Relaxed crystal structures

BiGeTe3 (P-31m), relaxed in r2SCAN:
{"group": "P-31m", "cell": {"a": 7.405, "c": 7.558}, "sites": [["Bi", "2c", "1/3", "2/3", 0], ["Ge", "2e", 0, 0, 0.1597], ["Te", "6k", 0.3333, 0, 0.2656]]}

CuGeAsTe (R3m), relaxed in r2SCAN:
{"group": "R3m", "cell": {"a": 4.112, "c": 20.114}, "sites": [["Cu", "3a", 0, 0, 0], ["Ge", "3a", 0, 0, 0.4977], ["As", "3a", 0, 0, 0.1166], ["Te", "3a", 0, 0, 0.6275]]}

CuGeAsTe (Pca21), relaxed in r2SCAN:
{"group": "Pca2_1", "cell": {"a": 7.022, "b": 8.232, "c": 6.726}, "sites": [["Cu", "4a", 0.0821, 0.6378, 0], ["Ge", "4a", 0.091, 0.1083, 0], ["As", "4a", 0.0781, 0.1347, 0.3747], ["Te", "4a", 0.0733, 0.6276, 0.3778]]}

CuGeAsTe (Pca21), relaxed in r2SCANh:
{"group": "Pca2_1", "cell": {"a": 7.003, "b": 8.237, "c": 6.695}, "sites": [["Cu", "4a", 0.0833, 0.6388, 0], ["Ge", "4a", 0.0912, 0.1082, -0.0009], ["As", "4a", 0.0783, 0.1331, 0.3737], ["Te", "4a", 0.0708, 0.6288, 0.3791]]}

CuGeAsTe (R3m), relaxed in r2SCANh:
{"group": "R3m", "cell": {"a": 4.096, "c": 20.097}, "sites": [["Cu", "3a", 0, 0, 0], ["Ge", "3a", 0, 0, 0.4987], ["As", "3a", 0, 0, 0.1168], ["Te", "3a", 0, 0, 0.6271]]}

CuGaGeTe4 (I-4), relaxed in r2SCAN:
{"group": "I-4", "cell": {"a": 5.939, "c": 11.76}, "sites": [["Cu", "2a", 0, 0, 0], ["Ga", "2c", 0, 0.5, 0.25], ["Ge", "2b", 0, 0, 0.5], ["Te", "8g", 0.2302, 0.2644, 0.8691]]}

Hg2GeTe4 (I-4), relaxed in r2SCAN:
{"group": "I-4", "cell": {"a": 6.177, "c": 12.324}, "sites": [["Hg", "2a", 0, 0, 0], ["Hg", "2c", 0, 0.5, 0.25], ["Ge", "2b", 0, 0, 0.5], ["Te", "8g", 0.2382, 0.2988, 0.8673]]}

Sc2GeTe4 (C2/m), relaxed in r2SCAN:
{"group": "C2/m", "cell": {"a": 15.531, "b": 4.165, "c": 7.251, "beta": 116.21}, "sites": [["Sc", "4i", 0.2599, 0, 0.2781], ["Ge", "2a", 0, 0, 0], ["Te", "4i", 0.1226, 0, 0.4553], ["Te", "4i", 0.3645, 0, 0.0223]]}

Sc2GeTe4 (C2/m), relaxed in r2SCAN:
{"group": "C2/m", "cell": {"a": 14.206, "b": 4.162, "c": 7.201, "beta": 100.14}, "sites": [["Sc", "4i", 0.2514, 0, 0.745], ["Ge", "2a", 0, 0, 0], ["Te", "4i", 0.1302, 0, 0.3715], ["Te", "4i", 0.3732, 0, 0.1198]]}

ZnGa2Ge3Te2 (C2), relaxed in r2SCAN:
{"group": "I2", "cell": {"a": 11.88, "b": 5.954, "c": 5.962, "beta": 88.99}, "sites": [["Zn", "2a", 0, 0.215, 0], ["Ge", "2b", 0.5, 0.2968, 0], ["Ga", "4c", 0.7504, 0.2445, 0.5459], ["Ge", "4c", 0.8763, 0.005, 0.7591], ["Te", "4c", 0.3752, 0.0063, 0.7557]]}
